Relaxed surfaces of HfO2F2Rb2 (I4/mmm)

Miller indices refer to the conventional cell with roughly a = 4.1 Å, c = 13.8 Å. A slab's termination, or an adsorbate's site, needn't be the most stable one. Unless it was free, the lattice is the bulk crystal's, which may come from another functional.

A (001) slab (4 F, 2 Hf, 4 O and 4 Rb atoms), relaxed in r2SCAN:
14
Lattice="4.1353 0 0 0 4.1353 0 0 0 27.2256" pbc="T T F"
F 0 0 7.961
Rb 2.068 2.068 7.989
Hf 0 0 10.059
O 2.068 0 10.059
O 0 2.068 10.059
Rb 2.068 2.068 12.147
F 0 0 12.173
Rb 0 0 15.079
F 2.068 2.068 15.053
O 2.068 0 17.167
O 0 2.068 17.167
Hf 2.068 2.068 17.167
Rb 0 0 19.237
F 2.068 2.068 19.265
